Relaxed point defects in CaNbO4 (P21/c)

Each is one defect in a periodic cell, named by the atoms that it adds and removes. Nearby atoms may have rearranged, and its site needn't be the most stable one. Unless it was free, the lattice is the bulk crystal's, which may come from another functional.

Ca in place of one Nb atom (Ca17Nb15O64, charge -1), loosely relaxed in r2SCAN:
96
Lattice="0 11.4089 0 10.1917 5.7045 0.1424 1.3977 5.7045 -11.2193" pbc="T T T"
O 8.484 9.965 -11.031
O 9.354 12.873 -10.886
O 9.084 15.66 -10.929
O 9.461 18.752 -10.946
O 1.587 11.541 -10.487
Ca 2.609 17.182 -10.087
O 5.437 10.996 -10.025
O 10.764 21.664 -9.98
Nb 3.525 11.445 -9.892
Ca 5.027 14.634 -9.772
O 5.6 16.817 -9.769
Ca 7.686 17.289 -9.78
Ca 5.002 8.579 -9.746
Nb 9.159 20.1 -9.672
Ca 7.513 11.594 -9.619
Nb 9.203 14.272 -9.583
O 7.25 13.93 -9.456
O 7.258 19.643 -9.456
O 11.057 14.348 -8.9
O 11.191 19.655 -8.935
O 3.476 7.25 -8.575
O 3.277 10.119 -8.576
O 3.782 12.842 -8.573
O 3.225 15.65 -8.53
O 9.072 18.485 -8.159
O 8.811 9.984 -8.093
O 9.109 12.756 -8.098
O 8.731 15.717 -8.116
O 1.183 14.001 -7.774
O 1.188 8.592 -7.686
Ca 4.833 17.091 -7.493
Nb 3.142 8.501 -7.152
O 5.121 8.931 -7.211
Nb 3.258 14.369 -7.135
Ca 7.284 8.466 -7.023
Ca 7.307 14.132 -6.986
O 5.169 14.698 -7.021
Ca 4.71 11.253 -6.9
Nb 8.918 11.42 -6.765
O 6.939 11.746 -6.848
Nb 8.892 17.167 -6.832
O 6.949 17.516 -6.722
O 10.776 17.132 -6.155
O 10.725 11.337 -6.064
O 3.433 7.152 -5.784
O 2.973 9.921 -5.778
O 3.33 12.83 -5.781
O 2.854 4.149 -5.735
O 8.305 9.972 -5.311
O 8.673 12.903 -5.302
O 8.379 15.687 -5.333
O 8.723 18.639 -5.306
O 0.928 11.564 -4.979
O 0.993 5.939 -4.944
O 4.805 11.066 -4.399
O 4.771 5.255 -4.35
Nb 2.88 5.725 -4.329
Ca 6.885 5.855 -4.275
Nb 2.844 11.427 -4.326
Ca 6.949 11.57 -4.182
Ca 4.383 8.734 -4.129
Ca 4.35 14.379 -4.128
Nb 8.517 8.562 -3.977
Nb 8.506 14.305 -3.991
O 6.556 13.896 -3.918
O 6.575 8.177 -3.844
O 10.328 8.707 -3.303
O 10.312 14.437 -3.299
O 2.575 4.399 -2.989
O 3.081 7.12 -2.985
O 2.6 10.043 -3.027
O 2.943 12.821 -2.977
O 7.982 10.045 -2.513
O 8.364 12.776 -2.5
O 7.89 15.731 -2.541
O 8.432 7.04 -2.436
O 0.596 8.411 -2.186
O 0.526 2.753 -2.139
O 4.363 3.193 -1.573
Nb 2.391 2.867 -1.505
Nb 2.448 8.583 -1.509
O 4.398 9.012 -1.516
Ca 6.547 8.509 -1.397
Ca 6.511 14.086 -1.447
Ca 3.97 5.543 -1.304
O 6.11 6.22 -1.272
Nb 7.949 5.703 -1.181
Nb 8.19 11.434 -1.174
Ca 3.947 11.313 -0.983
O 6.242 11.775 -1.027
O 10.011 11.36 -0.441
O 2.457 1.508 -0.203
O 2.204 4.255 -0.199
O 2.617 7.159 -0.182
O 2.202 9.907 -0.223
O 9.548 16.42 -0.081

Ca in place of one Nb atom (Ca17Nb15O64, charge -3), loosely relaxed in r2SCAN:
96
Lattice="0 11.4089 0 10.1917 5.7045 0.1424 1.3977 5.7045 -11.2193" pbc="T T T"
O 8.602 9.967 -11.042
O 9.425 12.912 -10.893
O 9.074 15.683 -10.921
O 9.477 18.703 -10.94
O 1.643 11.566 -10.56
O 10.976 21.451 -10.236
Ca 2.565 17.178 -10.104
O 5.43 10.989 -10.016
Nb 3.512 11.442 -9.901
O 5.629 16.818 -9.777
Ca 7.711 17.355 -9.772
Ca 5.062 8.595 -9.748
Ca 7.529 11.568 -9.73
Ca 5.025 14.624 -9.717
Nb 9.208 14.27 -9.586
Nb 9.374 20.091 -9.633
O 7.256 13.917 -9.506
O 7.321 19.681 -9.508
O 11.064 14.3 -8.902
O 11.161 19.842 -8.779
O 3.509 7.247 -8.583
O 3.271 10.107 -8.585
O 3.76 12.835 -8.581
O 3.185 15.676 -8.513
O 8.787 10.041 -8.128
O 9.06 12.782 -8.087
O 8.722 15.725 -8.122
O 9.085 18.507 -8.126
O 1.222 8.542 -7.679
O 1.235 13.873 -7.554
Ca 4.845 17.038 -7.537
O 5.144 8.94 -7.26
Nb 3.163 8.493 -7.157
O 5.165 14.679 -7.169
Ca 7.312 8.452 -7.098
Nb 3.149 14.365 -7.149
Ca 7.271 14.135 -7.005
Ca 4.694 11.262 -6.911
Nb 8.884 11.428 -6.767
O 6.915 11.757 -6.757
Nb 8.899 17.156 -6.816
O 6.939 17.53 -6.738
O 10.714 11.33 -6.108
O 10.687 16.984 -6.079
O 3.496 7.14 -5.777
O 2.979 9.918 -5.785
O 3.403 12.859 -5.753
O 2.964 4.195 -5.708
O 8.317 9.963 -5.322
O 8.697 12.921 -5.283
O 8.288 15.677 -5.339
O 8.707 18.627 -5.291
O 1.008 5.952 -5
O 0.956 11.567 -4.948
O 4.798 11.03 -4.383
Nb 2.866 5.724 -4.322
Ca 6.874 5.885 -4.3
Nb 2.836 11.437 -4.33
Ca 6.931 11.555 -4.188
O 4.772 5.288 -4.126
Ca 4.353 8.736 -4.119
Ca 4.343 14.394 -4.117
Nb 8.491 8.559 -3.973
Nb 8.452 14.311 -3.981
O 6.542 8.207 -3.858
O 6.522 13.845 -3.942
O 10.305 8.669 -3.279
O 10.248 14.507 -3.247
O 2.503 4.399 -2.988
O 3.004 7.144 -2.993
O 2.586 10.055 -3.018
O 2.955 12.825 -2.973
O 7.745 15.756 -2.58
O 8.349 7.059 -2.456
O 7.97 10.052 -2.518
O 8.336 12.795 -2.492
O 0.569 8.444 -2.157
O 0.509 2.678 -2.119
O 4.359 3.204 -1.581
Nb 2.386 2.864 -1.504
Nb 2.433 8.596 -1.501
O 4.394 9.002 -1.547
Ca 6.542 8.51 -1.363
Ca 6.499 14.083 -1.354
Ca 3.97 5.552 -1.347
Nb 7.942 5.691 -1.182
Nb 8.186 11.439 -1.165
O 6.078 6.25 -1.066
Ca 3.959 11.296 -0.964
O 6.219 11.772 -1.037
O 10.017 11.314 -0.499
O 9.603 16.514 -0.288
O 2.47 1.506 -0.204
O 2.206 4.247 -0.207
O 2.641 7.161 -0.193
O 2.234 9.911 -0.2

Ca in place of one Nb atom (Ca17Nb15O64, charge -2, atomic moments summing to 0.8 μB), loosely relaxed in r2SCAN:
96
Lattice="0 11.4089 0 10.1917 5.7045 0.1424 1.3977 5.7045 -11.2193" pbc="T T T"
O 8.528 9.952 -11.037
O 9.403 12.893 -10.884
O 9.087 15.667 -10.93
O 9.503 18.722 -10.916
O 1.645 11.567 -10.554
Ca 2.549 17.18 -10.103
O 10.853 21.518 -10.118
O 5.432 10.998 -10.014
Nb 3.517 11.451 -9.898
Ca 5.035 14.633 -9.775
O 5.624 16.811 -9.785
Ca 7.708 17.31 -9.778
Ca 5.024 8.597 -9.747
Ca 7.522 11.592 -9.691
Nb 9.24 20.101 -9.665
Nb 9.22 14.27 -9.583
O 7.259 13.926 -9.488
O 7.292 19.658 -9.497
O 11.068 14.302 -8.907
O 11.203 19.632 -8.766
O 3.485 7.25 -8.596
O 3.269 10.124 -8.579
O 3.777 12.851 -8.568
O 3.209 15.659 -8.532
O 8.803 10.003 -8.108
O 9.079 12.762 -8.091
O 8.736 15.72 -8.121
O 9.06 18.5 -8.139
O 1.213 8.544 -7.685
O 1.148 14.022 -7.593
Ca 4.845 17.097 -7.553
Nb 3.148 8.493 -7.162
O 5.133 8.931 -7.244
Ca 7.296 8.455 -7.053
Nb 3.288 14.381 -7.141
O 5.2 14.72 -7.077
Ca 7.321 14.13 -7
Ca 4.707 11.246 -6.904
Nb 8.899 11.417 -6.766
O 6.927 11.756 -6.788
Nb 8.897 17.157 -6.819
O 6.936 17.521 -6.729
O 10.717 11.317 -6.088
O 10.714 17.062 -6.122
O 3.476 7.144 -5.785
O 2.98 9.916 -5.788
O 3.375 12.85 -5.778
O 2.923 4.171 -5.73
O 8.307 9.964 -5.314
O 8.691 12.909 -5.289
O 8.33 15.673 -5.342
O 8.709 18.628 -5.294
O 1.01 5.939 -4.98
O 0.954 11.579 -4.967
O 4.796 11.055 -4.396
Nb 2.873 5.73 -4.321
Ca 6.875 5.867 -4.306
Nb 2.828 11.435 -4.333
O 4.767 5.262 -4.223
Ca 6.934 11.562 -4.191
Ca 4.367 8.746 -4.123
Ca 4.343 14.384 -4.103
Nb 8.497 8.556 -3.973
Nb 8.473 14.307 -3.985
O 6.553 8.19 -3.851
O 6.534 13.861 -3.929
O 10.307 8.685 -3.284
O 10.274 14.479 -3.276
O 2.526 4.403 -2.988
O 3.048 7.138 -2.991
O 2.597 10.05 -3.026
O 2.941 12.826 -2.977
O 7.793 15.751 -2.575
O 7.967 10.051 -2.518
O 8.347 12.791 -2.49
O 8.38 7.052 -2.443
O 0.582 8.43 -2.175
O 0.51 2.71 -2.122
O 4.358 3.199 -1.586
Nb 2.383 2.868 -1.505
Nb 2.435 8.599 -1.51
O 4.392 9.022 -1.514
Ca 6.538 8.511 -1.377
Ca 6.503 14.083 -1.415
Ca 3.971 5.552 -1.327
Nb 7.949 5.694 -1.179
Nb 8.196 11.432 -1.172
O 6.095 6.242 -1.12
Ca 3.953 11.319 -0.97
O 6.242 11.787 -1.012
O 10.02 11.328 -0.494
O 2.449 1.51 -0.202
O 2.216 4.257 -0.203
O 2.643 7.174 -0.187
O 2.205 9.92 -0.219
O 9.544 16.438 -0.198

Ca in place of one O atom (Ca17Nb16O63, charge +2), loosely relaxed in r2SCAN:
96
Lattice="0 11.4089 0 10.1917 5.7045 0.1424 1.3977 5.7045 -11.2193" pbc="T T T"
O 1.444 5.754 -11.066
O 8.886 15.649 -10.881
O 9.321 12.881 -10.824
O 9.455 18.603 -10.813
O 9.185 10.015 -10.734
O 1.648 11.565 -10.634
Nb 3.307 17.103 -10.266
O 5.408 10.971 -10.037
Nb 3.475 11.404 -9.983
O 5.317 16.841 -10.021
Ca 4.976 8.619 -9.79
Ca 7.563 11.499 -9.839
Ca 5.004 14.465 -9.765
Ca 7.496 17.258 -9.711
O 7.198 19.587 -9.603
Nb 9.08 14.303 -9.544
Nb 9.134 19.907 -9.515
O 7.173 13.906 -9.411
O 11.021 14.044 -9.003
O 3.272 7.067 -8.787
O 3.084 15.853 -8.793
O 3.214 10.043 -8.662
O 10.853 20.688 -8.711
O 3.642 12.815 -8.648
Ca 11.156 11.726 -8.375
O 8.964 12.603 -8.082
O 8.318 9.998 -8.031
O 8.839 15.633 -8.039
O 9.122 18.525 -8.029
O 1.243 14.267 -7.79
O 1.115 8.337 -7.739
O 5.014 14.737 -7.381
O 5.009 8.752 -7.339
Nb 3.04 8.566 -7.19
Nb 3.093 14.267 -7.208
Ca 4.66 17.04 -7.201
O 6.909 17.356 -7.098
Ca 7.162 8.289 -6.984
Ca 4.635 11.245 -6.974
Ca 7.168 14.237 -6.94
Nb 8.523 11.349 -6.673
Nb 8.857 17.1 -6.737
O 6.701 11.956 -6.564
O 10.488 11.133 -6.182
O 10.64 17.059 -5.995
O 2.975 4.289 -5.93
O 3.266 7.145 -5.895
O 2.888 9.924 -5.896
O 3.33 12.908 -5.852
O 8.477 7.135 -5.257
O 8.025 9.908 -5.243
O 8.619 12.924 -5.232
O 8.26 15.715 -5.246
O 0.899 5.794 -5.123
O 0.953 11.611 -4.892
O 4.745 10.982 -4.492
O 4.717 5.398 -4.354
Nb 2.739 5.702 -4.432
Nb 2.816 11.419 -4.321
Ca 4.385 14.474 -4.163
Ca 4.406 8.647 -4.149
Ca 6.822 11.658 -4.042
Nb 8.4 8.509 -3.915
Nb 8.571 14.295 -3.929
Ca 6.9 5.69 -3.764
O 6.521 8.001 -3.656
O 6.58 14.134 -3.726
O 10.261 8.706 -3.382
O 10.446 14.263 -3.39
O 2.543 4.324 -3.126
O 2.943 7.106 -3.068
O 2.638 10.038 -3.047
O 3.087 12.807 -3.027
O 7.866 9.998 -2.464
O 8.353 12.767 -2.461
O 0.614 2.709 -2.299
O 8.557 7.036 -2.288
O 8.394 15.697 -2.265
O 0.642 8.41 -2.214
Nb 2.428 2.907 -1.614
O 4.376 3.277 -1.643
Nb 2.487 8.463 -1.598
O 4.438 8.866 -1.635
Ca 4.118 5.561 -1.402
Ca 4.08 11.245 -1.351
Ca 6.594 8.273 -1.33
Ca 6.591 14.278 -1.314
O 6.396 5.828 -1.185
Nb 8.112 11.416 -1.156
O 6.192 11.892 -1.065
Nb 8.548 5.696 -0.937
O 9.934 11.217 -0.498
O 2.195 4.212 -0.274
O 2.267 9.888 -0.301
O 2.586 12.848 -0.304
O 2.688 7.137 -0.217

Ca in place of one O atom (Ca17Nb16O63, charge +4), loosely relaxed in r2SCAN:
96
Lattice="0 11.4089 0 10.1917 5.7045 0.1424 1.3977 5.7045 -11.2193" pbc="T T T"
O 8.946 9.888 -10.904
O 9.046 15.616 -10.879
O 9.49 12.838 -10.818
O 9.45 18.519 -10.782
O 1.592 5.699 -10.689
O 1.734 11.578 -10.593
Nb 3.728 11.552 -10.213
Nb 3.343 17.09 -9.921
O 5.346 16.868 -9.785
Ca 7.611 17.178 -9.753
Ca 5.083 8.534 -9.749
Ca 7.589 11.569 -9.739
Ca 5.154 14.532 -9.713
Nb 9.337 14.214 -9.559
Nb 9.139 19.942 -9.562
O 7.315 13.967 -9.51
O 5.341 10.914 -9.386
O 7.228 19.535 -9.446
O 11.25 14.537 -9.158
O 11.049 19.885 -8.892
O 3.391 7.118 -8.583
O 3.271 12.507 -8.578
O 3.178 15.708 -8.603
O 1.862 9.507 -8.362
Ca 11.187 17.529 -8.31
O 8.681 9.981 -8.108
O 9.106 12.763 -8.062
O 8.806 15.697 -8.038
O 8.996 18.386 -8.002
O 1.163 14.086 -7.641
O 4.916 8.98 -7.37
O 5.033 14.393 -7.368
Nb 3.113 8.49 -7.074
Nb 3.087 14.271 -7.096
Ca 4.768 11.362 -6.978
Ca 7.286 14.028 -7.021
Ca 4.634 16.945 -7.039
Ca 7.221 8.444 -6.94
Nb 8.897 11.364 -6.774
O 6.938 11.705 -6.672
O 6.73 17.513 -6.672
Nb 8.622 17.035 -6.635
O 10.781 11.318 -6.218
O 10.587 16.806 -6.117
O 2.864 9.95 -5.913
O 3.334 7.129 -5.761
O 3.261 12.878 -5.778
O 3.053 15.633 -5.799
O 8.419 9.925 -5.303
O 8.72 12.879 -5.263
O 8.078 15.605 -5.288
O 8.662 18.523 -5.229
O 0.945 5.79 -5.04
O 0.908 11.545 -5.046
O 4.654 11.035 -4.435
Nb 2.715 11.437 -4.354
Nb 2.688 5.68 -4.245
Ca 6.889 11.454 -4.172
O 4.657 5.335 -4.082
Ca 6.816 5.881 -4.105
Ca 4.356 8.708 -4.08
Ca 4.365 14.363 -4.065
O 6.532 8.26 -4.012
Nb 8.502 8.542 -3.954
Nb 8.435 14.183 -3.934
O 6.507 13.749 -3.839
O 10.269 14.394 -3.269
O 10.309 8.602 -3.229
O 2.435 4.322 -2.954
O 2.86 7.112 -2.952
O 2.506 10.051 -3.021
O 2.902 12.803 -2.969
O 7.957 9.976 -2.478
O 7.821 15.703 -2.501
O 8.215 7.062 -2.441
O 8.359 12.746 -2.405
O 0.554 2.637 -2.097
O 0.579 8.509 -2.149
O 4.39 8.99 -1.703
Ca 4.173 5.494 -1.637
Nb 2.429 8.649 -1.59
O 4.355 14.552 -1.619
Nb 2.389 2.786 -1.504
Ca 6.551 14.025 -1.354
Ca 6.545 8.433 -1.281
Ca 4.04 11.311 -1.335
Nb 8.09 5.658 -1.169
Nb 8.189 11.34 -1.126
O 6.218 11.716 -1.002
O 6.157 6.1 -0.92
O 9.956 16.842 -0.602
O 10.054 11.155 -0.48
O 3.004 7.156 -0.159
O 2.564 12.83 -0.155
O 2.399 4.218 -0.094
O 2.305 9.878 -0.147

Nb in place of one Ca atom (Ca15Nb17O64, charge +3), loosely relaxed in r2SCAN:
96
Lattice="0 11.4089 0 10.1917 5.7045 0.1424 1.3977 5.7045 -11.2193" pbc="T T T"
O 9.382 12.898 -10.872
O 8.893 15.654 -10.899
O 1.731 5.899 -10.679
O 9.155 9.895 -10.736
O 1.653 11.558 -10.737
O 9.371 18.644 -10.704
O 5.419 16.678 -9.974
Nb 3.366 11.467 -9.929
Nb 3.506 17.108 -9.934
O 6.566 8.302 -9.801
Ca 7.557 17.358 -9.768
Ca 7.607 11.435 -9.714
O 1.454 14.403 -9.658
Ca 5.077 14.393 -9.671
Nb 4.831 8.82 -9.644
O 5.357 10.838 -9.56
Nb 9.116 14.246 -9.573
O 7.197 13.799 -9.438
Nb 9.712 19.982 -9.414
O 10.946 14.401 -8.865
O 3.737 7.28 -8.697
O 3.078 10 -8.697
O 3.59 12.817 -8.595
O 3.269 15.922 -8.496
O 1.212 14.18 -8.193
O 8.713 9.906 -8.106
O 9.034 12.721 -8.073
O 8.55 15.763 -8.112
O 8.828 18.604 -8.125
O 1.189 8.361 -7.737
O 5.032 8.974 -7.504
Nb 3.003 8.553 -7.121
Nb 3.039 14.279 -7.105
O 4.976 14.553 -7.124
Ca 4.709 11.307 -6.982
Ca 7.219 8.466 -6.914
Ca 7.231 14.077 -6.886
Ca 4.71 16.961 -6.855
Nb 8.878 11.378 -6.768
Nb 8.797 17.125 -6.779
O 6.905 11.698 -6.679
O 6.855 17.509 -6.61
O 10.684 17.031 -6.23
O 10.728 11.262 -6.145
O 2.804 4.17 -5.784
O 3.325 7.17 -5.818
O 2.997 9.926 -5.837
O 3.136 12.862 -5.829
O 8.33 9.951 -5.267
O 8.769 12.878 -5.274
O 8.404 15.705 -5.296
O 8.733 18.624 -5.258
O 0.905 11.444 -5.058
O 0.935 5.848 -4.999
O 4.667 5.285 -4.404
O 4.668 11.147 -4.369
Nb 2.73 5.708 -4.285
Nb 2.699 11.378 -4.308
Ca 6.897 5.809 -4.164
Ca 6.898 11.573 -4.218
O 6.578 13.931 -4.184
Ca 4.401 14.337 -4.176
Ca 4.356 8.726 -4.071
O 6.522 8.173 -3.959
Nb 8.515 14.255 -3.976
Nb 8.479 8.546 -3.945
O 10.274 8.719 -3.183
O 10.315 14.309 -3.212
O 2.993 7.111 -2.971
O 2.529 10.005 -3.013
O 2.467 4.417 -2.905
O 2.866 12.767 -2.91
O 7.807 10.033 -2.477
O 7.903 15.674 -2.454
O 8.247 7.031 -2.435
O 8.186 12.815 -2.431
O 0.613 2.742 -2.09
O 0.615 8.349 -2.101
O 4.403 14.621 -1.824
Nb 2.485 2.831 -1.575
O 4.382 8.935 -1.608
Nb 2.443 8.52 -1.472
Ca 4.049 5.538 -1.408
Ca 6.542 8.344 -1.327
Ca 4.038 11.252 -1.301
Nb 8.028 11.402 -1.164
Nb 8.157 5.653 -1.128
Ca 6.533 14.194 -1.125
O 6.184 5.906 -0.924
O 6.137 11.875 -0.943
O 9.911 11.214 -0.583
O 10.031 17.002 -0.561
O 2.237 9.915 -0.179
O 2.781 7.089 -0.118
O 2.827 1.652 0.01
O 2.512 4.165 -0.043

Nb in place of one Ca atom (Ca15Nb17O64, charge -1), loosely relaxed in r2SCAN:
96
Lattice="0 11.4089 0 10.1917 5.7045 0.1424 1.3977 5.7045 -11.2193" pbc="T T T"
O 9.38 12.909 -10.86
O 8.841 15.656 -10.88
O 9.135 9.94 -10.804
O 9.309 18.616 -10.742
O 1.758 5.93 -10.617
O 1.615 11.513 -10.499
O 1.391 14.416 -10.44
O 5.459 10.892 -10.103
Nb 4.663 8.725 -9.98
Nb 3.492 11.431 -9.992
O 5.466 16.657 -9.869
Nb 3.563 17.108 -9.909
Ca 7.555 17.441 -9.755
Ca 7.639 11.406 -9.746
O 6.417 8.337 -9.551
Nb 9.115 14.262 -9.551
Ca 5.036 14.376 -9.577
Nb 10.032 19.989 -9.526
O 7.197 13.769 -9.419
O 11.003 14.472 -8.974
O 3.81 7.283 -8.659
O 3.545 9.912 -8.629
O 3.599 12.757 -8.558
O 3.249 15.799 -8.542
O 8.851 9.954 -8.14
O 8.565 15.728 -8.093
O 8.922 18.532 -8.131
O 9.105 12.773 -8.038
O 1.331 8.47 -7.873
O 1.1 14.138 -7.874
Nb 2.812 14.236 -7.177
Ca 7.185 8.491 -7.108
O 5.023 14.517 -7.066
Nb 3.094 8.551 -7.026
Ca 7.213 14.054 -6.952
Ca 4.669 11.318 -6.863
Ca 4.706 16.833 -6.864
Nb 8.884 11.346 -6.8
O 6.907 11.64 -6.83
Nb 8.776 17.167 -6.8
O 5.006 8.93 -6.68
O 6.84 17.534 -6.692
O 10.597 17.053 -6.089
O 10.672 11.274 -6.045
O 3.172 7.047 -5.851
O 2.806 4.159 -5.816
O 2.73 9.932 -5.798
O 3.11 12.827 -5.827
O 8.274 9.944 -5.281
O 8.621 12.858 -5.258
O 8.258 15.656 -5.291
O 8.632 7.204 -5.248
O 0.859 5.795 -4.873
O 0.803 11.55 -4.914
O 4.716 5.324 -4.448
O 4.68 11.094 -4.448
Nb 2.74 5.687 -4.302
Nb 2.683 11.424 -4.321
Ca 4.363 14.36 -4.308
Ca 4.401 8.726 -4.178
Ca 6.902 11.539 -4.158
Ca 6.904 5.843 -4.128
Nb 8.464 14.254 -3.97
Nb 8.479 8.554 -3.931
O 6.523 13.873 -3.898
O 6.531 8.178 -3.777
O 10.326 14.354 -3.323
O 10.303 8.694 -3.245
O 2.588 4.334 -3.011
O 2.982 7.096 -2.979
O 2.561 10.047 -2.995
O 3.006 12.79 -2.987
O 7.962 15.694 -2.462
O 8.347 7.033 -2.425
O 7.899 10.046 -2.444
O 8.317 12.792 -2.393
O 0.613 8.418 -2.189
O 0.637 2.712 -2.139
Nb 2.533 2.847 -1.564
O 4.434 3.267 -1.63
O 4.397 8.911 -1.633
Nb 2.438 8.572 -1.508
Ca 4.034 11.234 -1.351
Ca 4.038 5.578 -1.332
Ca 6.563 8.355 -1.345
Ca 6.602 14.192 -1.186
Nb 8.189 5.655 -1.1
Nb 8.078 11.433 -1.091
O 6.213 5.98 -1.028
O 6.142 11.865 -1.018
O 10.059 17.061 -0.509
O 9.898 11.199 -0.381
O 2.178 4.264 -0.216
O 2.32 9.953 -0.182
O 2.691 7.169 -0.113
O 2.79 12.85 -0.099

Nb in place of one Ca atom (Ca15Nb17O64, charge -2, atomic moments summing to 0.9 μB), loosely relaxed in r2SCAN:
96
Lattice="0 11.4089 0 10.1917 5.7045 0.1424 1.3977 5.7045 -11.2193" pbc="T T T"
O 9.377 12.913 -10.866
O 8.838 15.659 -10.881
O 9.131 9.945 -10.806
O 9.301 18.618 -10.742
O 1.742 5.928 -10.607
O 1.604 11.523 -10.475
O 1.387 14.427 -10.454
O 5.47 10.927 -10.106
Nb 4.659 8.737 -9.988
Nb 3.503 11.437 -9.993
Nb 3.561 17.079 -9.916
O 5.474 16.636 -9.844
Ca 7.537 17.45 -9.754
Ca 7.634 11.407 -9.745
O 6.429 8.355 -9.564
Nb 9.11 14.263 -9.55
Ca 5.016 14.363 -9.581
Nb 10.039 19.989 -9.519
O 7.195 13.77 -9.422
O 10.991 14.473 -8.963
O 3.815 7.291 -8.688
O 3.556 9.913 -8.616
O 3.588 12.761 -8.542
O 3.243 15.8 -8.527
O 8.85 9.956 -8.142
O 8.56 15.727 -8.096
O 8.917 18.528 -8.135
O 9.101 12.771 -8.043
O 1.329 8.465 -7.866
O 1.075 14.142 -7.892
Nb 2.81 14.225 -7.21
Ca 7.182 8.491 -7.114
O 5.032 14.509 -7.062
Nb 3.113 8.549 -7.042
Ca 7.204 14.054 -6.953
Ca 4.655 11.32 -6.865
Ca 4.698 16.818 -6.865
Nb 8.882 11.346 -6.798
O 6.906 11.638 -6.836
Nb 8.773 17.167 -6.799
O 5.022 8.927 -6.67
O 6.84 17.534 -6.695
O 10.585 17.046 -6.082
O 10.662 11.275 -6.039
O 3.188 7.045 -5.861
O 2.836 4.179 -5.795
O 2.743 9.93 -5.808
O 3.112 12.836 -5.799
O 8.631 7.212 -5.254
O 8.276 9.944 -5.28
O 8.616 12.861 -5.263
O 8.251 15.656 -5.293
O 0.853 5.798 -4.867
O 0.795 11.54 -4.906
O 4.699 11.085 -4.45
O 4.745 5.322 -4.437
Nb 2.755 5.656 -4.329
Nb 2.699 11.433 -4.344
Ca 4.348 14.358 -4.318
Ca 4.39 8.722 -4.181
Ca 6.898 11.534 -4.155
Ca 6.903 5.848 -4.128
Nb 8.454 14.253 -3.969
Nb 8.485 8.556 -3.924
O 6.519 13.865 -3.905
O 6.536 8.184 -3.776
O 10.307 14.355 -3.318
O 10.299 8.687 -3.223
O 2.597 4.329 -3.006
O 3.001 7.089 -3.002
O 2.578 10.042 -2.997
O 3.032 12.785 -2.969
O 7.95 15.692 -2.465
O 8.349 7.028 -2.432
O 7.906 10.046 -2.443
O 8.311 12.791 -2.395
O 0.606 8.408 -2.189
O 0.642 2.701 -2.12
Nb 2.564 2.839 -1.565
O 4.456 3.288 -1.631
O 4.412 8.907 -1.623
Nb 2.445 8.573 -1.527
Ca 4.019 11.229 -1.361
Ca 4.022 5.592 -1.339
Ca 6.561 8.358 -1.346
Ca 6.597 14.191 -1.174
Nb 8.181 5.654 -1.1
Nb 8.074 11.436 -1.085
O 6.209 5.99 -1.03
O 6.136 11.862 -1.019
O 10.042 17.06 -0.501
O 9.881 11.215 -0.358
O 2.179 4.26 -0.22
O 2.324 9.955 -0.182
O 2.687 7.18 -0.125
O 2.817 12.849 -0.085

Nb in place of one O atom (Ca16Nb17O63, charge +3), loosely relaxed in r2SCAN:
96
Lattice="0 11.4089 0 10.1917 5.7045 0.1424 1.3977 5.7045 -11.2193" pbc="T T T"
O 1.893 6.037 -10.96
O 9.347 12.859 -10.907
O 9.244 10.362 -10.748
O 9.165 15.701 -10.697
O 9.709 18.846 -10.712
O 1.582 11.41 -10.462
O 5.432 11.076 -10.207
Ca 5.185 8.701 -9.951
Nb 3.474 11.367 -9.972
O 5.565 16.668 -9.977
Nb 3.672 17.084 -10.02
Nb 10.585 11.678 -9.748
Ca 5.107 14.317 -9.728
Ca 7.67 17.398 -9.691
O 7.439 19.773 -9.648
Ca 7.441 11.435 -9.472
O 7.413 13.849 -9.366
O 11.262 13.762 -9.423
Nb 9.287 14.43 -9.321
Nb 9.655 19.896 -9.145
O 10.935 21.454 -8.998
O 3.326 15.676 -8.754
O 3.65 7.079 -8.69
O 3.464 9.965 -8.666
O 3.69 12.75 -8.649
O 9.382 12.408 -8.247
O 1.127 13.72 -8.072
O 11.152 14.38 -8.101
O 8.993 18.415 -8.012
O 8.641 9.817 -7.895
O 8.666 15.674 -7.941
Nb 2.786 14.18 -7.278
Nb 3.027 8.559 -7.192
O 6.885 11.811 -7.12
Ca 7.133 8.354 -6.979
O 4.918 14.521 -7.041
Ca 4.586 16.866 -6.994
O 4.927 8.789 -6.858
Ca 4.644 11.312 -6.939
Ca 7.063 14.162 -6.896
O 6.813 17.442 -6.708
Nb 8.744 11.3 -6.644
Nb 8.77 17.109 -6.584
O 2.622 4.154 -5.981
O 2.955 7.08 -5.961
O 2.664 9.89 -5.94
O 3.096 12.799 -5.896
O 10.453 11.171 -5.815
O 10.52 17.023 -5.83
O 8.534 7.272 -5.254
O 8.487 12.9 -5.334
O 8.002 10.016 -5.234
O 8.148 15.702 -5.202
O 4.623 5.352 -4.68
O 0.758 5.802 -4.731
O 0.844 11.573 -4.731
O 4.71 10.989 -4.622
Ca 4.334 14.387 -4.461
Nb 2.693 5.679 -4.38
Ca 4.359 8.66 -4.286
Nb 2.773 11.428 -4.342
Ca 6.701 5.9 -4.184
Ca 6.788 11.57 -3.978
Nb 8.437 8.61 -3.896
Nb 8.391 14.244 -3.936
O 6.461 13.873 -3.849
O 6.515 8.198 -3.679
O 10.29 8.74 -3.335
O 10.242 14.406 -3.346
O 2.721 4.259 -3.094
O 2.984 7.068 -3.072
O 2.71 9.999 -3.074
O 3.195 12.771 -3.031
O 8.475 7.101 -2.424
O 7.939 10.066 -2.375
O 8.332 12.794 -2.41
O 7.927 15.63 -2.389
O 0.717 2.635 -2.327
O 0.603 8.463 -2.258
Nb 2.515 2.808 -1.561
Nb 2.426 8.529 -1.561
O 6.096 6.113 -1.523
O 4.393 8.84 -1.478
O 4.421 3.288 -1.357
Ca 3.907 5.561 -1.373
Nb 7.887 5.743 -1.291
Ca 4.128 11.198 -1.345
Ca 6.555 8.51 -1.25
Nb 8.239 11.475 -1.085
Ca 6.565 14.155 -0.937
O 6.301 11.807 -0.844
O 10.043 11.281 -0.439
O 2.139 4.137 -0.263
O 2.287 9.909 -0.268
O 2.47 7.112 -0.244
O 2.852 12.794 -0.243
